Relaxed structures: I41/amd Mo2N(101) on P63/mmc CuAlO2(11-20)

3 cells of Mo2N(101) on 1 of CuAlO2(11-20), with [11-1] along [1-100]; the film is strained by +0.5% and −3.8% in the plane and +1.8% along its normal. The learned potential PET-MAD placed the film on the substrate, for up to three pairs of terminations. DFT then relaxed up to 6 Å on each side of the interface, with the rest of the substrate held and the rest of the film rigid, and the same atoms of each slab alone.

The strained slab of I41/amd Mo2N(101) alone (48 Mo and 24 N atoms), relaxed in r2SCAN+rVV10:
72
Lattice="4.9078 0 0 0 11.297 0 0 0 28" pbc="T T F"
Mo 4.612 0.985 6.939
Mo 2.972 4.749 6.941
Mo 1.337 8.515 6.94
Mo 4.678 3.269 7.951
Mo 3.042 7.034 7.95
Mo 1.407 10.8 7.95
N 3.23 0.339 8.109
N 1.594 4.105 8.118
N 4.865 7.87 8.117
Mo 2.024 2.041 8.691
Mo 0.387 5.809 8.693
Mo 3.659 9.575 8.692
N 3.666 2.817 9.627
N 2.03 6.583 9.627
N 0.394 10.348 9.627
Mo 4.465 0.921 9.747
Mo 2.835 4.69 9.748
Mo 1.198 8.455 9.748
Mo 0.412 3.577 10.708
Mo 3.683 7.342 10.708
Mo 2.048 11.108 10.708
Mo 2.688 2.366 11.511
Mo 1.052 6.131 11.511
Mo 4.323 9.898 11.511
Mo 0.163 1.207 12.364
Mo 3.435 4.973 12.364
Mo 1.799 8.738 12.364
N 4.379 3.146 12.579
N 2.743 6.911 12.579
N 1.107 10.677 12.579
N 1.819 1.97 13.371
N 0.184 5.736 13.371
N 3.455 9.501 13.371
Mo 2.761 0.142 13.582
Mo 1.126 3.908 13.582
Mo 4.397 7.674 13.582
Mo 3.444 2.719 14.455
Mo 1.808 6.485 14.455
Mo 0.173 10.251 14.455
Mo 0.923 1.552 15.309
Mo 4.194 5.317 15.309
Mo 2.559 9.083 15.309
Mo 3.236 0.362 16.178
Mo 1.601 4.128 16.178
Mo 4.872 7.894 16.178
N 2.571 2.311 16.389
N 0.935 6.077 16.389
N 4.207 9.842 16.389
N 0.012 1.151 17.183
N 3.284 4.917 17.183
N 1.648 8.682 17.183
Mo 4.269 3.108 17.356
Mo 2.633 6.873 17.356
Mo 0.997 10.639 17.356
Mo 1.684 1.924 18.261
Mo 0.048 5.69 18.261
Mo 3.32 9.455 18.261
Mo 4.04 0.731 19.131
Mo 2.404 4.496 19.131
Mo 0.768 8.262 19.131
Mo 4.859 3.381 19.993
Mo 3.224 7.147 19.993
Mo 1.588 10.912 19.993
N 0.68 1.465 20.191
N 3.952 5.231 20.191
N 2.316 8.996 20.191
Mo 2.391 2.226 20.8
Mo 0.755 5.991 20.8
Mo 4.027 9.757 20.8
N 3.217 0.342 21.042
N 1.581 4.108 21.042
N 4.853 7.874 21.042

The interface (26 Al, 26 Cu, 48 Mo, 24 N and 52 O atoms), relaxed in r2SCAN+rVV10:
176
Lattice="4.9078 0 0 0 11.297 0 0 0 46.08" pbc="T T F"
O 3.458 0.955 6.5
O 3.457 4.684 6.505
O 1.452 6.603 6.502
O 1.451 10.332 6.507
Cu 3.478 2.82 6.57
Cu 1.434 8.467 6.573
Al 0 5.644 6.758
Al 0.001 11.294 6.758
Al 2.454 5.647 7.838
Al 2.454 11.295 7.837
O 0.875 0.986 7.99
Cu 0.852 2.822 8.042
O 0.873 4.658 7.993
O 4.035 6.635 7.991
Cu 4.055 8.471 8.042
O 4.035 10.308 7.992
Al 4.907 -0.001 9.435
O 3.286 0.959 9.369
Cu 3.289 2.823 9.38
O 3.285 4.687 9.371
Al 4.907 5.649 9.436
O 1.622 6.607 9.37
Cu 1.621 8.473 9.38
O 1.622 10.338 9.37
Al 2.454 0 10.785
O 0.822 0.966 10.818
Cu 0.823 2.824 10.817
O 0.821 4.681 10.819
Al 2.454 5.649 10.785
O 4.088 6.616 10.819
Cu 4.088 8.473 10.818
O 4.087 10.33 10.818
Al 0 0 12.228
O 3.272 0.963 12.228
Cu 3.272 2.824 12.228
O 3.272 4.686 12.228
Al 0 5.649 12.228
O 1.636 6.611 12.228
Cu 1.636 8.473 12.228
O 1.636 10.334 12.228
Al 2.454 0 13.645
O 0.818 0.963 13.645
Cu 0.818 2.824 13.645
O 0.818 4.686 13.645
Al 2.454 5.649 13.645
O 4.09 6.611 13.645
Cu 4.09 8.473 13.645
O 4.09 10.334 13.645
Al 0 0 15.062
O 3.272 0.963 15.062
Cu 3.272 2.824 15.062
O 3.272 4.686 15.062
Al 0 5.649 15.062
O 1.636 6.611 15.062
Cu 1.636 8.473 15.062
O 1.636 10.334 15.062
Al 2.454 0 16.479
O 0.818 0.963 16.479
Cu 0.818 2.824 16.479
O 0.818 4.686 16.479
Al 2.454 5.649 16.479
O 4.09 6.611 16.479
Cu 4.09 8.473 16.479
O 4.09 10.334 16.479
Al 0 0 17.895
O 3.272 0.963 17.895
Cu 3.272 2.824 17.895
O 3.272 4.686 17.895
Al 0 5.649 17.895
O 1.636 6.611 17.895
Cu 1.636 8.473 17.895
O 1.636 10.334 17.895
O 0.82 0.959 19.326
Cu 0.822 2.816 19.311
O 0.823 4.675 19.301
Al 2.458 5.644 19.321
O 4.095 6.615 19.311
Cu 4.093 8.47 19.306
O 4.091 10.328 19.311
Al 2.456 11.29 19.32
Cu 3.283 2.805 20.728
O 3.286 4.668 20.696
Al 0.005 5.626 20.703
Cu 1.633 8.448 20.737
O 1.635 10.311 20.721
Al 0.005 11.276 20.733
O 3.277 0.94 20.76
O 1.635 6.589 20.753
Cu 0.832 2.789 22.14
O 0.856 4.641 22.125
O 4.073 6.597 22.142
O 4.083 10.276 22.147
O 0.833 0.939 22.181
Al 2.466 5.583 22.213
Cu 4.091 8.435 22.155
Al 2.456 11.234 22.179
O 3.397 4.536 23.389
Al 4.882 5.606 23.44
O 1.55 10.243 23.477
Al 0.011 11.22 23.535
O 3.342 0.848 23.597
Cu 3.418 2.735 23.564
O 1.608 6.531 23.625
Cu 1.554 8.376 23.682
N 1.472 1.992 25.274
N 4.767 5.751 25.306
N 3.366 9.629 25.318
Mo 2.2 0.109 25.361
Mo 0.567 3.732 25.508
Mo 3.974 7.71 25.481
Mo 1.541 6.55 26.204
Mo 3.106 2.737 26.376
Mo 0.019 10.342 26.385
Mo 2.225 9.104 27.023
Mo 3.861 5.367 27.139
Mo 0.609 1.566 27.206
Mo 2.921 0.39 27.941
Mo 1.311 4.184 27.914
Mo 4.632 7.95 27.915
N 0.658 6.121 28.126
N 2.273 2.356 28.231
N 3.835 9.853 28.172
N 2.955 4.942 29.033
N 1.372 8.714 29.018
N 4.566 1.169 29.05
Mo 3.951 3.142 29.229
Mo 2.304 6.897 29.206
Mo 0.627 10.636 29.21
Mo 1.366 1.932 30.083
Mo 4.639 5.72 30.08
Mo 3.021 9.476 30.106
Mo 3.822 0.813 30.953
Mo 2.186 4.579 30.953
Mo 0.55 8.345 30.953
Mo 4.5 3.39 31.822
Mo 2.864 7.155 31.822
Mo 1.228 10.921 31.822
N 0.536 1.563 32.036
N 3.808 5.328 32.036
N 2.172 9.094 32.036
N 2.884 0.387 32.828
N 1.248 4.153 32.828
N 4.52 7.918 32.828
Mo 2.19 2.325 33.04
Mo 0.554 6.091 33.04
Mo 3.826 9.856 33.04
Mo 4.509 1.136 33.912
Mo 2.873 4.902 33.912
Mo 1.237 8.668 33.912
Mo 2.152 0.044 34.802
Mo 0.516 3.81 34.802
Mo 3.788 7.575 34.802
Mo 2.842 2.623 35.627
Mo 1.206 6.389 35.627
Mo 4.478 10.154 35.627
N 3.804 0.802 35.859
N 2.168 4.568 35.859
N 0.532 8.334 35.859
N 4.495 3.398 36.698
N 2.859 7.163 36.698
N 1.223 10.929 36.698
Mo 0.545 1.577 36.922
Mo 3.817 5.343 36.922
Mo 2.181 9.108 36.922
Mo 2.936 0.414 37.765
Mo 1.3 4.18 37.765
Mo 4.572 7.946 37.765
Mo 3.584 2.964 38.539
Mo 1.948 6.729 38.539
Mo 0.312 10.495 38.539
Mo 1.252 1.897 39.363
Mo 4.524 5.662 39.363
Mo 2.888 9.428 39.363
N 0.219 3.69 39.609
N 3.491 7.456 39.609
N 1.855 11.222 39.609

The strained slab of I41/amd Mo2N(101) alone (48 Mo and 24 N atoms), relaxed in r2SCAN+rVV10:
72
Lattice="4.9078 0 0 0 11.297 0 0 0 28" pbc="T T F"
N 1.807 2.019 6.854
N 0.172 5.785 6.854
N 3.444 9.55 6.854
Mo 2.462 0.065 7.059
Mo 0.826 3.831 7.059
Mo 4.099 7.597 7.059
Mo 3.382 2.764 7.927
Mo 1.747 6.529 7.927
Mo 0.11 10.295 7.927
Mo 0.698 1.522 8.61
Mo 3.97 5.288 8.61
Mo 2.334 9.053 8.61
Mo 3.083 0.36 9.489
Mo 1.447 4.125 9.491
Mo 4.72 7.891 9.489
N 2.357 2.284 9.714
N 0.722 6.05 9.714
N 3.993 9.815 9.714
N 4.744 1.135 10.579
N 3.109 4.901 10.579
N 1.473 8.667 10.579
Mo 4.045 3.072 10.775
Mo 2.409 6.838 10.776
Mo 0.773 10.604 10.776
Mo 1.502 1.9 11.659
Mo 4.775 5.664 11.659
Mo 3.139 9.431 11.659
Mo 3.978 0.78 12.52
Mo 2.342 4.546 12.52
Mo 0.706 8.311 12.52
Mo 4.656 3.356 13.389
Mo 3.02 7.122 13.389
Mo 1.384 10.887 13.389
N 0.692 1.529 13.604
N 3.963 5.295 13.604
N 2.328 9.06 13.604
N 3.04 0.354 14.396
N 1.404 4.119 14.396
N 4.676 7.885 14.396
Mo 2.346 2.292 14.607
Mo 0.71 6.057 14.607
Mo 3.982 9.823 14.607
Mo 4.665 1.103 15.48
Mo 3.029 4.869 15.48
Mo 1.393 8.634 15.48
Mo 2.308 0.011 16.369
Mo 0.672 3.776 16.369
Mo 3.944 7.542 16.369
Mo 2.997 2.59 17.194
Mo 1.361 6.355 17.194
Mo 4.633 10.121 17.194
N 3.96 0.769 17.426
N 2.324 4.535 17.426
N 0.688 8.3 17.426
N 4.651 3.364 18.266
N 3.015 7.13 18.266
N 1.379 10.895 18.266
Mo 0.701 1.544 18.49
Mo 3.972 5.309 18.49
Mo 2.337 9.075 18.49
Mo 3.092 0.381 19.332
Mo 1.456 4.146 19.332
Mo 4.728 7.912 19.332
Mo 3.74 2.93 20.107
Mo 2.104 6.696 20.107
Mo 0.468 10.462 20.107
Mo 1.408 1.863 20.931
Mo 4.68 5.629 20.931
Mo 3.044 9.395 20.931
N 0.374 3.657 21.177
N 3.646 7.423 21.177
N 2.01 11.188 21.177

The interface (26 Al, 26 Cu, 48 Mo, 24 N and 52 O atoms), relaxed in r2SCAN+rVV10:
176
Lattice="4.9078 0 0 0 11.297 0 0 0 46.08" pbc="T T F"
O 3.458 0.955 6.609
O 3.457 4.684 6.614
O 1.452 6.603 6.611
O 1.451 10.332 6.616
Cu 3.478 2.82 6.679
Cu 1.434 8.467 6.682
Al 0 5.644 6.867
Al 0.001 11.294 6.868
Al 2.454 5.647 7.947
Al 2.454 11.295 7.946
O 0.875 0.986 8.1
O 0.873 4.658 8.103
O 4.035 6.635 8.1
O 4.035 10.308 8.101
Cu 0.852 2.822 8.151
Cu 4.055 8.471 8.151
Al 4.907 -0.001 9.544
O 3.286 0.959 9.479
Cu 3.289 2.823 9.489
O 3.285 4.687 9.48
Al 4.907 5.649 9.545
O 1.622 6.607 9.479
Cu 1.621 8.473 9.489
O 1.622 10.338 9.479
Al 2.454 0 10.894
O 0.822 0.966 10.927
Cu 0.823 2.824 10.927
O 0.821 4.681 10.928
Al 2.454 5.649 10.894
O 4.088 6.616 10.928
Cu 4.088 8.473 10.927
O 4.087 10.33 10.927
Al 0 0 12.338
O 3.272 0.963 12.338
Cu 3.272 2.824 12.338
O 3.272 4.686 12.338
Al 0 5.649 12.338
O 1.636 6.611 12.338
Cu 1.636 8.473 12.338
O 1.636 10.334 12.338
Al 2.454 0 13.754
O 0.818 0.963 13.754
Cu 0.818 2.824 13.754
O 0.818 4.686 13.754
Al 2.454 5.649 13.754
O 4.09 6.611 13.754
Cu 4.09 8.473 13.754
O 4.09 10.334 13.754
Al 0 0 15.171
O 3.272 0.963 15.171
Cu 3.272 2.824 15.171
O 3.272 4.686 15.171
Al 0 5.649 15.171
O 1.636 6.611 15.171
Cu 1.636 8.473 15.171
O 1.636 10.334 15.171
Al 2.454 0 16.588
O 0.818 0.963 16.588
Cu 0.818 2.824 16.588
O 0.818 4.686 16.588
Al 2.454 5.649 16.588
O 4.09 6.611 16.588
Cu 4.09 8.473 16.588
O 4.09 10.334 16.588
Al 0 0 18.004
O 3.272 0.963 18.004
Cu 3.272 2.824 18.004
O 3.272 4.686 18.004
Al 0 5.649 18.004
O 1.636 6.611 18.004
Cu 1.636 8.473 18.004
O 1.636 10.334 18.004
O 0.823 0.956 19.439
Cu 0.821 2.817 19.42
O 0.816 4.674 19.405
Al 2.45 5.645 19.427
O 4.09 6.618 19.418
Cu 4.091 8.47 19.417
O 4.093 10.329 19.428
Al 2.458 11.29 19.433
Cu 3.283 2.812 20.841
O 3.277 4.671 20.788
Al 4.902 5.629 20.813
Al 0.007 11.279 20.842
O 3.282 0.944 20.876
O 1.627 6.593 20.855
Cu 1.631 8.451 20.862
O 1.638 10.318 20.852
O 0.842 4.641 22.216
O 0.84 0.946 22.295
Cu 0.836 2.797 22.25
Al 2.451 5.591 22.313
O 4.068 6.594 22.258
Cu 4.084 8.432 22.274
O 4.085 10.28 22.271
Al 2.464 11.256 22.3
O 3.363 4.54 23.472
Al 4.872 5.562 23.563
Cu 1.564 8.389 23.646
O 1.558 10.287 23.647
Al 0.017 11.236 23.625
O 3.36 0.845 23.73
Cu 3.433 2.743 23.69
O 1.575 6.54 23.705
N 1.361 1.793 25.424
N 4.73 5.587 25.451
N 3.223 9.42 25.518
Mo 2.292 11.282 25.515
Mo 3.986 7.578 25.645
Mo 0.668 3.616 25.657
N 0.79 8.293 26.291
N 2.349 4.49 26.392
Mo 1.486 6.359 26.423
N 3.973 0.724 26.463
Mo 3.074 2.563 26.473
Mo 4.849 10.191 26.536
Mo 3.979 5.278 27.332
Mo 0.719 1.481 27.405
Mo 2.337 9.031 27.36
Mo 2.948 0.248 28.242
Mo 1.343 4.029 28.244
Mo 4.646 7.779 28.247
Mo 2.034 6.601 29.124
Mo 0.412 10.371 29.14
Mo 3.657 2.84 29.158
N 3.023 4.799 29.246
N 4.634 1.028 29.266
N 1.391 8.562 29.269
N 0.427 3.628 30.133
N 3.717 7.399 30.111
Mo 4.699 5.588 30.232
Mo 3.066 9.353 30.242
N 2.063 11.154 30.152
Mo 1.41 1.819 30.252
Mo 3.767 0.642 31.174
Mo 2.131 4.407 31.174
Mo 0.495 8.173 31.174
Mo 4.517 3.24 32.028
Mo 2.881 7.006 32.028
Mo 1.245 10.771 32.028
Mo 1.923 2.05 32.897
Mo 0.287 5.816 32.897
Mo 3.559 9.582 32.897
N 2.866 0.224 33.111
N 1.23 3.989 33.111
N 4.502 7.755 33.111
N 3.579 2.814 33.904
N 1.943 6.579 33.904
N 0.307 10.345 33.904
Mo 4.521 0.986 34.115
Mo 2.885 4.752 34.115
Mo 1.249 8.517 34.115
Mo 0.334 3.589 34.953
Mo 3.606 7.354 34.953
Mo 1.97 11.12 34.953
Mo 2.815 2.451 35.876
Mo 1.179 6.217 35.876
Mo 4.451 9.983 35.876
Mo 0.251 1.282 36.678
Mo 3.523 5.047 36.678
Mo 1.887 8.813 36.678
N 4.524 3.243 36.871
N 2.888 7.008 36.871
N 1.252 10.774 36.871
N 1.852 2.041 37.812
N 0.216 5.807 37.812
N 3.488 9.572 37.812
Mo 2.924 0.267 38.07
Mo 1.288 4.033 38.07
Mo 4.56 7.799 38.07
Mo 3.635 2.866 38.62
Mo 1.999 6.632 38.62
Mo 0.363 10.397 38.62
Mo 0.755 1.496 39.425
Mo 4.027 5.262 39.425
Mo 2.391 9.027 39.425

The strained slab of I41/amd Mo2N(101) alone (48 Mo and 24 N atoms), relaxed in r2SCAN+rVV10:
72
Lattice="4.9078 0 0 0 11.297 0 0 0 28" pbc="T T F"
N 1.554 1.835 7.02
N 4.826 5.601 7.019
N 3.19 9.367 7.019
Mo 0.755 3.728 7.24
Mo 4.027 7.493 7.24
Mo 2.391 11.259 7.24
N 4.109 0.735 7.91
N 2.473 4.501 7.91
N 0.837 8.267 7.91
Mo 3.225 2.599 8.046
Mo 1.589 6.364 8.046
Mo 4.861 10.13 8.046
Mo 0.786 1.491 8.929
Mo 4.058 5.257 8.929
Mo 2.422 9.022 8.929
Mo 3.057 0.261 9.825
Mo 1.421 4.026 9.825
Mo 4.692 7.792 9.825
Mo 3.733 2.829 10.711
Mo 2.097 6.595 10.711
Mo 0.461 10.361 10.711
N 4.738 1.031 10.834
N 3.102 4.796 10.834
N 1.466 8.562 10.834
N 0.505 3.618 11.695
N 3.776 7.384 11.695
N 2.14 11.149 11.695
Mo 1.511 1.82 11.805
Mo 4.783 5.586 11.805
Mo 3.147 9.351 11.805
Mo 3.842 0.635 12.742
Mo 2.206 4.401 12.742
Mo 0.57 8.166 12.742
Mo 4.592 3.233 13.596
Mo 2.957 6.999 13.596
Mo 1.321 10.765 13.596
Mo 1.998 2.044 14.465
Mo 0.362 5.809 14.465
Mo 3.634 9.575 14.465
N 2.942 0.217 14.68
N 1.306 3.982 14.68
N 4.578 7.748 14.68
N 3.655 2.807 15.472
N 2.019 6.573 15.472
N 0.383 10.338 15.472
Mo 4.596 0.979 15.683
Mo 2.961 4.745 15.683
Mo 1.325 8.511 15.683
Mo 0.409 3.582 16.521
Mo 3.681 7.348 16.521
Mo 2.045 11.113 16.521
Mo 2.89 2.445 17.444
Mo 1.254 6.21 17.444
Mo 4.526 9.976 17.444
Mo 0.327 1.275 18.246
Mo 3.598 5.04 18.246
Mo 1.963 8.806 18.246
N 4.599 3.236 18.439
N 2.964 7.002 18.439
N 1.328 10.767 18.439
N 1.928 2.034 19.38
N 0.292 5.8 19.38
N 3.564 9.566 19.38
Mo 3 0.261 19.638
Mo 1.364 4.026 19.638
Mo 4.636 7.792 19.638
Mo 3.711 2.859 20.188
Mo 2.075 6.625 20.188
Mo 0.439 10.391 20.188
Mo 0.831 1.489 20.993
Mo 4.103 5.255 20.993
Mo 2.467 9.021 20.993
